Relaxed structures: amorphous SiO2/HfO2 with an oxide layer of 75% Ce and 25% Y

Each slab has the added oxide between SiO2 below and HfO2 above. Learned potentials melted, quenched and relaxed it. DFT then relaxed only its middle, for up to 12 steps.

A slab (Ce6Hf24O111Si24Y2), relaxed in r2SCAN:
167
Lattice="10.5 0 0 0 10.5 0 0 0 29" pbc="T T F"
O 6.88 1.986 5.096
O 9.453 3.037 5.086
O 0.9 5.006 5.19
O 8.8 5.603 5.311
O 7.811 8.13 5.332
O 8.746 0.333 5.47
O 3.539 5.602 5.488
O 6.226 5.941 5.59
O 4.389 0.881 5.749
Si 8.409 1.913 5.672
Si 9.922 4.499 5.706
O 1.839 7.519 5.7
O 4.967 3.49 5.795
Si 7.684 6.596 5.933
Si 5.539 1.998 6.019
Si 2.026 5.938 5.954
O 10.185 8.838 6.019
O 2.057 10.131 6.001
Si 4.941 5.082 6.106
Si 8.664 9.329 6.08
Si 1.22 8.806 6.443
Si 3.386 0.126 6.79
O 8.416 2.32 7.244
O 10.035 4.465 7.335
O 7.998 6.759 7.547
O 3.985 9.291 7.476
O 5.978 1.661 7.565
O 1.813 5.718 7.554
O 8.048 9.364 7.6
O 4.933 5.23 7.71
O 3.024 1.074 8.034
O 1.68 3.224 8.132
O 1.264 8.725 8.065
Si 0.859 4.606 8.249
O 5.887 7.891 8.259
Si 7.259 2.281 8.359
Si 7.469 8.053 8.399
Si 4.512 8.521 8.777
Si 2.754 2.345 8.95
O 6.706 3.682 8.979
Si 5.209 4.335 9.031
O 4.114 3.167 9.178
O 7.978 1.395 9.533
O 3.638 7.406 9.503
Si 0.717 8.901 9.568
O 10.066 10.061 9.563
O 0.279 4.87 9.728
O 4.815 9.735 9.838
O 7.865 8.183 9.937
O 0.272 7.435 10.107
O 5.013 5.308 10.309
Si 9.161 0.66 10.371
O 2.175 1.883 10.377
O 1.864 9.361 10.609
Si 3.846 6.354 10.724
Si 0.737 6.022 10.761
O 2.35 5.713 10.862
O 10.147 1.749 11.065
Si 7.768 8.765 11.447
Si 5.075 10.057 11.388
O 8.401 10.301 11.541
Si 1.165 1.875 11.639
O 5.597 1.025 11.803
O 6.234 9.027 11.911
O 4.066 6.888 12.21
Si 2.189 9.585 12.182
O 0.298 5.884 12.291
O 3.777 9.8 12.312
O 8.498 7.816 12.439
O 1.509 0.534 12.563
O 1.556 3.005 12.705
O 1.672 8.487 13.223
Ce 6.784 0.838 13.635
Ce 2.415 6.305 13.555
O 8.333 2.2 13.743
Y 9.278 6.463 13.793
Ce 2.661 2.067 14.43
O 3.151 4.317 14.749
O 5.134 2.029 14.862
O 0.608 6.818 15.014
O 3.782 6.939 15.038
O 6.226 9.531 14.959
O 9.475 4.647 15.097
O 0.827 1.627 15.309
O 2.939 10.467 15.271
O 8.096 7.436 15.464
O 9.417 9.762 15.478
Ce 9.281 2.552 15.649
O 7.503 1.044 15.842
Ce 0.963 9.532 15.772
O 6.193 5.553 16.131
Y 4.399 8.8 16.161
Hf 4.136 5.284 16.269
Hf 7.657 9.476 16.37
Hf 0.122 5.576 16.588
Si 7.364 6.555 16.62
Hf 5.858 2.01 16.673
O 2.162 5.529 17.021
O 2.395 8.668 17.206
O 5.358 0.163 17.319
O 7.464 3.143 17.258
O 10.459 3.678 17.335
O 6.62 7.81 17.439
O 4.703 3.548 17.501
O 8.595 5.997 17.547
O 4.263 6.885 17.606
O 0.355 7.089 17.93
O 0.37 10.356 17.852
O 7.808 10.331 18.296
Hf 2.35 6.853 18.607
O 2.315 3.321 18.781
Ce 2.513 10.338 19.024
O 4.268 8.939 19.138
Hf 7.707 3.464 19.19
O 9.205 2.077 19.294
Hf 0.387 3.367 19.307
Hf 5.448 6.972 19.302
Hf 5.847 10.391 19.3
O 4.086 1.307 19.394
Hf 9.603 10.486 19.357
Hf 4.038 3.486 19.451
Hf 9.722 6.688 19.513
O 3.801 5.581 19.597
O 9.184 4.701 19.691
O 6.488 5.174 19.74
O 9.244 8.57 19.716
O 6.565 1.831 19.823
O 1.091 5.449 19.785
O 1.106 1.427 19.911
O 1.639 8.511 19.858
O 6.55 8.574 19.957
O 5.24 3.402 21.489
O 10.49 3.398 21.48
O 5.24 6.902 21.488
O 10.488 6.901 21.48
O 5.242 10.405 21.488
O 10.491 10.402 21.485
O 2.521 3.404 21.676
O 7.769 3.405 21.682
O 2.52 6.902 21.68
O 7.77 6.906 21.688
O 2.521 10.401 21.679
O 7.771 10.407 21.683
Hf 1.406 1.652 21.961
Hf 6.655 1.655 21.971
Hf 1.407 5.151 21.962
Hf 6.658 5.155 21.973
Hf 1.408 8.652 21.964
Hf 6.658 8.656 21.971
Hf 3.991 3.402 23.071
Hf 9.245 3.402 23.069
Hf 3.994 6.901 23.072
Hf 9.247 6.902 23.072
Hf 3.993 10.402 23.071
Hf 9.245 10.404 23.071
O 0.043 1.653 23.441
O 5.291 1.652 23.448
O 0.043 5.15 23.437
O 5.292 5.154 23.447
O 0.043 8.647 23.44
O 5.292 8.652 23.444
O 2.848 1.655 23.487
O 8.1 1.656 23.496
O 2.849 5.152 23.493
O 8.102 5.153 23.498
O 2.849 8.653 23.494
O 8.101 8.658 23.498

A slab (Ce6Hf24O111Si24Y2), relaxed in r2SCAN:
167
Lattice="10.5 0 0 0 10.5 0 0 0 30" pbc="T T F"
O 8.882 0.385 5.304
O 0.942 1.291 5.397
O 3.593 0.827 5.531
O 0.524 9.231 5.526
O 6.196 0.616 5.616
O 0.556 6.672 5.758
Si 10.387 0.167 5.883
O 2.601 3.229 6.039
Si 7.65 1.052 6.149
Si 2.325 1.642 6.14
O 7.774 2.646 6.097
O 9.667 4.363 6.255
O 2.803 8.039 6.263
O 5.389 7.23 6.446
Si 1.197 8.036 6.379
Si 4.857 0.524 6.514
O 7.023 5.058 6.519
Si 0.125 5.529 6.824
Si 8.195 3.984 6.876
O 4.294 5.002 6.85
Si 5.708 5.776 7.107
Si 4.173 8.086 7.123
O 4.696 9.592 7.216
Si 2.924 4.26 7.254
O 10.269 0.291 7.494
O 1.544 5.079 7.484
O 7.701 0.554 7.701
O 2.305 1.253 7.743
O 4.858 1.587 7.772
O 9.619 6.216 7.918
O 0.794 8.129 7.976
O 8.791 8.791 8.398
Si 8.999 10.402 8.404
O 8.339 3.732 8.472
Si 3.509 1.893 8.65
O 3.883 7.493 8.617
O 3.242 3.494 8.659
O 5.988 5.991 8.695
Si 9.894 7.629 8.655
Si 4.906 6.785 9.642
O 9.131 0.579 9.848
O 3.483 1.046 10.011
Si 8.839 3.878 10.024
O 10.08 7.321 10.221
O 10.413 3.558 10.266
O 5.669 7.884 10.514
O 4.092 5.854 10.631
O 7.947 2.792 10.87
O 8.495 5.282 10.891
Si 8.309 1.158 11.116
O 1.977 4.734 11.349
Si 2.659 0.749 11.369
Si 9.121 6.776 11.386
Si 0.958 3.527 11.546
O 7.951 7.849 11.647
O 7.08 0.32 11.651
O 1.905 2.191 11.655
O 1.528 10.254 11.827
Si 3.478 5.074 11.899
Si 6.359 7.697 11.967
O 4.48 3.814 12.186
O 9.287 1.127 12.399
O 3.897 0.481 12.472
O 6.123 6.306 12.718
O 9.912 6.615 12.777
O 5.747 8.933 12.833
Y 6.988 4.282 12.852
O 0.18 3.476 12.955
O 3.238 5.827 13.313
O 6.458 2.252 13.441
Si 4.498 9.761 13.406
Y 0.637 1.048 13.498
Ce 7.635 0.382 13.889
O 3.357 8.733 13.94
Ce 4.365 2.554 14.022
O 0.697 8.509 14.149
Si 9.989 7.407 14.229
O 2.226 2.507 14.516
O 5.176 0.165 14.564
O 8.415 4.252 14.552
O 8.591 8.122 14.605
O 5.579 4.411 14.814
Si 2.041 8.957 14.94
O 9.377 0.673 14.963
Ce 0.316 4.251 15.108
Ce 4.366 6.422 15.08
O 1.91 0.045 15.152
O 10.383 6.299 15.32
O 5.731 7.805 15.376
O 7.099 1.947 16.08
Hf 7.202 4.017 16.145
O 4.205 1.961 16.229
O 2.064 4.758 16.236
O 2.379 8.176 16.297
O 0.341 2.372 16.409
Hf 7.571 7.911 16.399
O 7.276 9.918 16.365
Hf 5.591 0.528 16.573
Hf 2.201 1.606 16.562
O 7.12 5.934 16.872
Ce 9.029 1.306 17.281
O 4.28 6.031 17.305
O 8.714 3.753 17.546
O 4.332 9.776 17.551
O 9.042 7.969 17.705
O 5.908 3.876 17.797
O 1.779 0.225 17.997
Hf 2.79 4.929 18.097
O 2.606 2.859 18.151
O 6.273 7.896 18.259
Hf 2.494 8.835 18.276
O 6.191 0.917 18.507
Hf 5.907 5.911 18.533
O 2.083 6.755 18.571
O 9.52 10.477 18.683
Hf 5.6 9.502 19.197
Hf 5.449 2.678 19.305
O 10.179 2.735 19.537
Hf 8.91 4.364 19.532
Hf 9.319 8.612 19.488
O 4.396 4.593 19.649
O 9.858 6.175 19.679
O 3.898 8.426 19.756
O 0.866 8.53 19.789
O 3.925 1.328 19.91
O 1.651 4.579 19.873
Ce 1.602 2.239 19.954
O 7.351 2.992 20.032
O 7.311 5.743 20.003
O 7.488 9.426 20.094
Hf 1.165 6.511 20.315
O 5.272 6.424 21.343
O 5.358 9.86 21.251
O 5.292 2.867 21.402
O 8.849 4.488 21.689
O 8.873 7.985 21.651
O 8.704 1.06 21.794
O 2.852 2.833 21.821
Hf 4.394 4.666 21.82
O 2.782 6.431 21.762
Hf 4.3 8.151 21.849
Hf 4.354 1.053 21.908
O 2.954 9.88 21.901
Hf 7.278 2.844 22.097
Hf 7.277 6.348 22.096
Hf 7.278 9.845 22.099
O 6.387 1.095 22.722
O 6.389 4.596 22.714
O 6.387 8.095 22.723
O 0.363 2.835 22.753
O 0.362 6.341 22.756
O 0.361 9.839 22.764
Hf 9.799 1.093 23.469
Hf 9.801 4.594 23.456
Hf 9.8 8.094 23.465
O 3.44 1.091 23.642
O 3.442 4.595 23.641
Hf 2.113 2.84 23.689
Hf 2.114 6.342 23.691
O 3.444 8.094 23.653
Hf 2.114 9.839 23.695
O 8.585 2.843 23.816
O 8.583 6.337 23.811
O 8.583 9.839 23.822
O 1.074 1.093 24.538
O 1.074 4.588 24.529
O 1.073 8.088 24.536

A slab (Ce6Hf24O111Si24Y2), relaxed in r2SCAN:
167
Lattice="10.5 0 0 0 10.5 0 0 0 30" pbc="T T F"
O 8.595 2.858 5.49
O 0.786 3.398 5.666
O 10.207 0.818 5.754
O 5.875 2.416 5.811
O 2.65 5.409 5.829
O 3.262 2.797 5.965
O 3.583 8.041 6.038
O 1.741 9.798 6.03
Si 10.053 2.413 6.092
O 4.184 0.282 6.25
Si 7.246 3.088 6.391
Si 2.167 3.931 6.37
O 9.866 8.601 6.449
Si 4.482 1.883 6.495
O 5.073 6.066 6.602
Si 3.532 6.531 6.642
O 7.477 7.368 6.64
Si 3.209 9.513 6.626
Si 0.245 10.005 6.564
O 7.181 4.684 6.674
Si 6.567 6.095 7.177
Si 8.673 8.107 7.473
O 10.048 2.59 7.702
O 7.49 2.323 7.8
O 2.063 4.099 8.004
O 4.572 2.184 8.085
O 2.935 6.519 8.163
O 3.147 9.309 8.228
O 0.291 10.341 8.155
O 8.343 9.506 8.267
Si 8.811 2.454 8.722
O 8.938 7.068 8.742
O 6.499 6.269 8.798
Si 2.335 5.307 9.075
Si 9.527 10.202 9.164
Si 3.778 2.69 9.441
O 2.769 1.344 9.536
Si 3.404 10.302 9.543
O 9.073 1.165 9.606
O 8.782 3.712 9.679
O 5.039 0.017 9.782
O 3.4 4.257 9.817
Si 7.732 6.67 9.793
O 1.264 5.921 10.043
O 4.86 2.53 10.633
O 7.052 7.81 10.686
O 9.613 9.501 10.666
Si 5.487 1.092 10.935
O 2.901 9.603 10.944
O 8.274 5.72 10.978
O 7.029 1.367 11.195
Si 8.974 4.282 11.168
O 0.01 4.372 11.628
Si 1.035 5.629 11.639
O 4.938 8.411 12.035
Si 6.523 8.229 12.131
Si 9.002 9.784 12.177
O 4.719 0.531 12.277
O 8.226 3.413 12.291
O 2.478 5.213 12.257
O 0.428 6.932 12.298
Si 3.866 9.593 12.274
O 7.37 9.581 12.375
Si 7.819 1.868 12.537
O 9.157 0.886 12.588
O 9.566 8.938 13.409
O 4.784 5.764 13.501
O 6.796 7.345 13.494
Si 3.211 5.439 13.67
O 6.857 1.767 13.815
O 3.34 9.609 13.763
Hf 0.229 7.284 14.243
O 2.148 1.608 14.537
Si 5.742 6.563 14.532
O 2.437 6.661 14.486
O 0.25 5.263 14.591
Ce 4.231 1.327 14.654
O 3.08 4.2 14.693
O 1.056 9.012 14.878
Ce 0.264 0.784 15.034
O 9.278 2.458 15.028
O 9.041 7.089 15.409
O 4.95 7.649 15.463
Ce 7.749 8.714 15.572
O 6.612 5.812 15.659
O 6.366 10.317 15.666
Hf 7.568 1.641 15.76
Y 8.948 4.739 15.779
O 8.909 0.022 15.902
Ce 2.804 8.675 15.913
O 5.42 2.338 16.037
Hf 1.786 5.07 16.023
O 3.837 10.49 16.306
O 0.908 6.84 16.662
O 7.548 3.432 16.77
O 0.44 3.828 16.794
O 1.112 10.481 16.929
O 3.272 5.568 17.395
Y 5.413 6.716 17.608
O 6.82 8.473 17.672
O 7.171 1.246 17.901
Ce 5.505 10.235 17.94
Hf 5.964 3.058 17.953
O 3.986 8.49 18.09
O 9.059 5.186 18.218
O 9.35 8.572 18.256
O 4.511 1.674 18.416
Hf 10.473 6.812 18.47
O 9.812 1.533 18.558
O 5.517 4.844 18.608
Hf 0.244 10.13 18.645
Hf 0.118 3.464 18.729
O 1.272 8.206 19.107
O 1.934 2.867 19.156
O 1.046 5.291 19.263
Ce 3.206 4.95 19.557
O 7.076 3.143 19.715
O 6.863 6.797 19.669
O 1.837 0.032 19.768
Hf 8.163 1.379 19.802
Hf 7.976 8.474 19.805
Hf 3.207 1.529 19.923
Hf 7.866 5.08 19.914
Hf 3.03 8.671 19.897
O 6.947 10.204 19.859
O 9.354 6.793 20.329
O 3.955 6.884 20.304
O 4.281 10.239 20.311
O 9.446 3.427 20.382
O 9.447 10.212 20.362
O 4.206 3.25 20.451
O 2.979 1.542 22.005
O 8.229 1.548 21.999
O 2.975 5.045 22.003
O 8.224 5.047 22
O 2.978 8.545 22.006
O 8.227 8.539 22.003
O 0.254 1.54 22.201
O 5.506 1.542 22.192
O 0.253 5.042 22.205
O 5.502 5.042 22.193
O 0.254 8.536 22.204
O 5.504 8.542 22.194
Hf 4.388 3.291 22.484
Hf 9.64 3.291 22.487
Hf 4.388 6.792 22.483
Hf 9.638 6.789 22.492
Hf 4.388 10.292 22.487
Hf 9.642 10.289 22.486
Hf 1.726 1.539 23.59
Hf 6.976 1.542 23.582
Hf 1.726 5.039 23.591
Hf 6.972 5.041 23.584
Hf 1.726 8.538 23.593
Hf 6.973 8.54 23.585
O 0.577 3.29 24.017
O 3.019 3.291 23.956
O 5.825 3.291 24.01
O 8.267 3.294 23.955
O 0.579 6.789 24.023
O 3.022 6.792 23.959
O 5.826 6.792 24.008
O 8.267 6.79 23.964
O 0.577 10.288 24.015
O 3.019 10.294 23.962
O 5.827 10.292 24.011
O 8.267 10.294 23.953

A slab (Ce6Hf24O111Si24Y2), relaxed in r2SCAN:
167
Lattice="10.5 0 0 0 10.5 0 0 0 29" pbc="T T F"
O 8.186 3.61 5.039
O 2.804 2.815 5.057
O 5.684 2.677 5.205
O 4.209 0.537 5.268
O 9.304 6.249 5.295
O 7.726 0.898 5.423
O 0.268 4.088 5.378
O 0.856 7.983 5.48
Si 4.201 2.12 5.63
Si 7.235 2.443 5.713
Si 9.264 4.665 5.712
O 8.827 8.846 5.722
O 6.186 9.282 5.701
O 3.549 8.567 5.788
Si 1.425 3.113 5.949
Si 9.853 7.605 6.031
Si 4.667 9.713 6.089
Si 7.643 9.903 6.114
O 0.707 1.694 6.343
Si 2.077 8.446 6.464
O 1.689 9.894 7.068
O 4.124 2.274 7.236
O 7.365 2.613 7.336
O 1.978 3.761 7.334
O 8.797 4.752 7.267
Si 0.971 0.713 7.626
O 2.145 7.383 7.696
O 10.065 7.369 7.658
O 4.688 10.034 7.678
O 7.71 10.076 7.725
O 6.643 7.435 8.077
Si 2.926 2.761 8.203
Si 7.881 3.848 8.253
O 10.11 0.345 8.389
O 6.456 4.683 8.37
O 1.993 1.491 8.633
Si 0.854 7.152 8.661
Si 6.078 6.121 8.895
Si 8.665 10.433 8.979
O 4.465 6.104 9.102
O 0.813 5.602 9.209
Si 4.576 9.93 9.27
O 3.472 3.589 9.459
Si 7.079 8.176 9.507
O 8.492 3.944 9.734
O 3.127 9.365 9.673
O 8.455 8.988 9.78
O 8.162 1.144 9.909
O 0.878 8.135 9.932
O 5.772 9.029 9.915
O 4.76 0.851 10.028
Si 3.888 4.979 10.143
O 6.972 6.671 10.269
Si 0.948 5.14 10.771
Si 1.986 8.987 10.751
O 2.561 5.529 10.995
O 5.001 4.882 11.287
Si 8.01 1.379 11.531
O 0.971 3.631 11.471
O 10.198 5.84 11.508
Si 5.082 0.923 11.622
O 1.314 10.156 11.601
Ce 8.267 4.943 11.783
O 6.625 0.658 11.93
O 2.761 8.072 11.896
O 7.933 2.899 12.096
O 9.237 0.641 12.231
O 4.433 2.193 12.304
O 4.323 10.167 12.448
Si 0.976 3.347 13.104
Ce 3.983 5.573 13.125
Si 3.486 8.916 13.088
Ce 0.021 10.085 13.454
O 0.94 1.773 13.585
O 8.049 6.471 13.553
Y 3.132 1.365 13.739
O 2.459 3.721 13.787
O 10.178 4.035 13.758
O 5.679 5.144 13.895
O 4.281 7.782 13.895
O 10.379 7.933 13.853
O 8.257 9.252 14.078
Si 8.827 7.703 14.25
O 2.529 9.668 14.179
O 3.107 5.761 15.324
O 9.498 0.583 15.52
Ce 9.556 2.853 15.601
Y 6.771 5.917 15.645
O 3.839 1.97 15.651
O 8.114 4.134 15.721
O 6.609 0.629 15.863
O 8.427 7.616 15.857
Hf 3.211 3.848 16.099
Ce 3.263 7.785 16.083
Hf 8.112 9.775 16.097
O 5.466 7.854 16.359
O 5.189 4.439 16.5
O 1.23 3.716 16.679
O 1.417 8.57 16.68
Ce 5.265 1.099 17.292
O 9.343 9.373 17.805
O 9.415 3.072 17.931
O 4.053 9.577 17.91
O 3.784 3.057 18.017
O 1.544 6.217 18.012
O 6.723 6.186 18.049
O 9.53 6.213 18.092
O 6.8 9.838 18.121
O 4.164 6.393 18.154
Hf 0.278 7.894 18.159
Hf 0.296 4.588 18.305
O 6.522 2.545 18.441
Hf 5.585 8.014 18.406
Hf 5.5 4.478 18.489
O 1.784 0.949 19.323
Hf 8.243 2.859 19.546
O 1.75 8.209 19.549
Hf 8.307 9.612 19.54
Hf 8.143 6.23 19.6
Hf 2.848 6.283 19.608
Hf 2.969 9.857 19.619
Hf 2.822 2.574 19.699
O 1.725 4.312 19.679
O 7.05 7.968 19.843
O 7.039 4.532 19.886
O 8.946 0.996 20
O 9.586 8.024 20.041
O 4.269 1.029 20.054
O 9.55 4.508 20.077
O 4.239 4.593 20.102
O 4.276 8.053 20.092
O 3.087 2.765 21.729
O 8.338 2.773 21.732
O 3.093 6.271 21.728
O 8.341 6.269 21.734
O 3.091 9.776 21.733
O 8.342 9.77 21.733
O 0.366 2.77 21.928
O 5.616 2.768 21.926
O 0.368 6.269 21.922
O 5.619 6.271 21.93
O 0.368 9.769 21.93
O 5.62 9.77 21.924
Hf 4.501 1.018 22.216
Hf 9.754 1.019 22.216
Hf 4.505 4.519 22.212
Hf 9.752 4.52 22.217
Hf 4.506 8.021 22.214
Hf 9.754 8.018 22.217
Hf 1.839 2.768 23.316
Hf 7.087 2.768 23.316
Hf 1.84 6.268 23.311
Hf 7.091 6.269 23.32
Hf 1.84 9.769 23.318
Hf 7.089 9.769 23.316
O 0.691 1.02 23.744
O 3.133 1.021 23.692
O 5.94 1.019 23.743
O 8.381 1.022 23.687
O 0.693 4.522 23.742
O 3.134 4.518 23.682
O 5.942 4.519 23.741
O 8.383 4.521 23.692
O 0.693 8.017 23.743
O 3.134 8.021 23.684
O 5.943 8.023 23.744
O 8.384 8.019 23.69

A slab (Ce6Hf24O111Si24Y2), relaxed in r2SCAN:
167
Lattice="10.5 0 0 0 10.5 0 0 0 29" pbc="T T F"
O 7.322 1.73 5.058
O 6.641 9.567 5.138
O 9.236 10.458 5.167
O 7.495 7.1 5.324
O 0.609 8.67 5.283
O 7.77 4.581 5.376
O 1.306 0.767 5.526
Si 7.697 0.242 5.61
O 10.034 6.24 5.589
O 4.83 7.526 5.725
O 2.22 6.694 5.783
Si 0.179 10.134 5.821
Si 6.352 8.117 5.87
O 3.028 2.708 5.997
Si 7.357 3.101 5.964
Si 8.454 5.959 5.966
O 4.219 4.967 6.086
Si 0.727 7.261 6.083
Si 3.73 6.478 6.35
O 5.844 3.1 6.582
Si 1.938 1.7 6.698
Si 4.263 3.494 6.753
O 8.655 2.882 6.893
O 7.672 0.173 7.244
O 0.671 2.4 7.499
O 6.643 8.289 7.452
O 0.143 10.117 7.451
O 8.443 6.073 7.599
O 0.541 7.594 7.684
O 2.887 0.908 7.785
O 3.634 6.554 7.947
Si 9.725 2.888 8.08
O 3.903 3.24 8.345
Si 7.491 9.409 8.253
Si 0.024 8.908 8.532
O 10.012 4.357 8.715
O 8.895 8.801 8.742
Si 3.377 1.833 9.046
Si 9.267 5.738 9.046
O 9.075 1.995 9.289
Si 4.369 7.015 9.296
O 5.886 6.478 9.525
O 6.58 9.769 9.504
O 4.574 0.892 9.56
O 4.212 8.616 9.6
O 10.342 6.661 9.833
O 0.658 9.031 10.001
Si 5.071 9.941 10.031
O 2.288 2.2 10.172
O 3.577 6.02 10.346
O 6.813 3.176 10.356
O 8.398 5.361 10.452
Si 8.138 2.253 10.602
Si 0.283 7.75 11.01
Ce 6.086 5.05 11.1
O 7.745 0.84 11.271
O 9.105 3.093 11.644
O 5.209 10.133 11.626
O 1.728 7.404 11.718
Si 3.064 6.497 11.813
Si 9.08 4.728 11.921
O 9.68 7.894 12.118
Ce 1.577 2.587 12.2
Si 6.633 0.179 12.263
O 0.067 4.987 12.41
O 4.359 7.21 12.433
O 2.705 5.176 12.648
O 3.61 2.219 12.685
O 5.569 3.999 12.927
O 7.865 5.184 12.895
O 7.119 9.331 12.948
O 6.205 1.457 13.217
O 1.106 0.867 13.262
Si 4.98 2.543 13.42
Hf 1.344 5.425 14.14
Y 8.698 8.223 14.058
Ce 5.051 8.471 14.152
O 1.444 3.504 14.328
O 9.824 9.839 14.545
O 4.645 10.415 14.648
Si 0.63 0.211 14.717
Y 6.837 4.574 14.884
O 4.875 2.82 15.02
O 10.323 6.499 14.967
O 6.085 6.69 15.004
O 6.825 9.292 15.419
O 1.83 9.887 15.459
O 0.333 1.536 15.641
O 7.582 2.507 15.601
O 2.587 5.775 15.638
Ce 6.08 0.863 15.963
O 8.842 4.669 16.116
Ce 2.557 2.64 16.17
O 8.308 7.276 16.224
Si 9.483 6.166 16.355
O 4.225 8.179 16.412
Hf 9.355 2.546 16.638
O 3.655 1.018 16.881
Hf 6.482 7.979 16.94
O 8.773 0.669 17.229
Hf 2.832 9.522 17.172
O 0.789 3.348 17.336
O 3.783 4.024 17.39
Hf 3.389 6.14 17.421
O 10.283 6.365 17.724
O 5.999 9.94 17.705
O 5.427 6.412 17.883
O 2.236 7.687 18.129
O 1.104 10.277 18.267
O 6.086 2.98 18.414
O 9.146 2.998 18.635
O 7.495 8.014 18.733
Ce 9.203 10.137 18.946
O 2.236 5.243 18.996
O 3.57 10.043 19.068
Hf 4.269 3.35 19.231
Hf 0.633 3.383 19.346
O 2.438 2.309 19.371
Hf 0.814 6.714 19.378
Hf 5.649 10.239 19.626
O 7.542 0.819 19.713
Hf 6.418 6.551 19.694
Hf 7.473 3.063 19.762
O 7.621 5.017 19.83
Hf 1.972 0.404 19.883
O 0.062 1.416 20.132
O 10.358 8.454 20.081
O 4.877 1.542 20.194
O 4.918 4.981 20.15
O 10.4 5.032 20.172
O 5.26 8.361 20.205
O 1.118 3.216 21.776
O 6.366 3.221 21.77
O 1.12 6.721 21.775
O 6.368 6.717 21.768
O 1.119 10.218 21.78
O 6.369 10.218 21.77
O 3.837 3.219 21.961
O 9.092 3.22 21.969
O 3.842 6.719 21.969
O 9.09 6.722 21.964
O 3.841 10.221 21.962
O 9.094 10.219 21.97
Hf 4.957 1.471 22.249
Hf 4.957 8.471 22.249
Hf 10.209 1.47 22.261
Hf 4.955 4.968 22.251
Hf 10.205 4.972 22.255
Hf 10.209 8.469 22.26
Hf 2.371 3.217 23.359
Hf 7.618 3.219 23.356
Hf 2.371 6.719 23.36
Hf 7.618 6.718 23.354
Hf 2.376 10.218 23.361
Hf 7.621 10.217 23.356
O 1.077 1.47 23.737
O 6.325 1.471 23.723
O 1.073 4.973 23.728
O 6.321 4.97 23.726
O 1.079 8.468 23.735
O 6.325 8.47 23.724
O 3.521 1.469 23.778
O 8.766 1.469 23.782
O 3.515 4.965 23.78
O 8.763 4.971 23.779
O 3.522 8.472 23.779
O 8.767 8.467 23.782
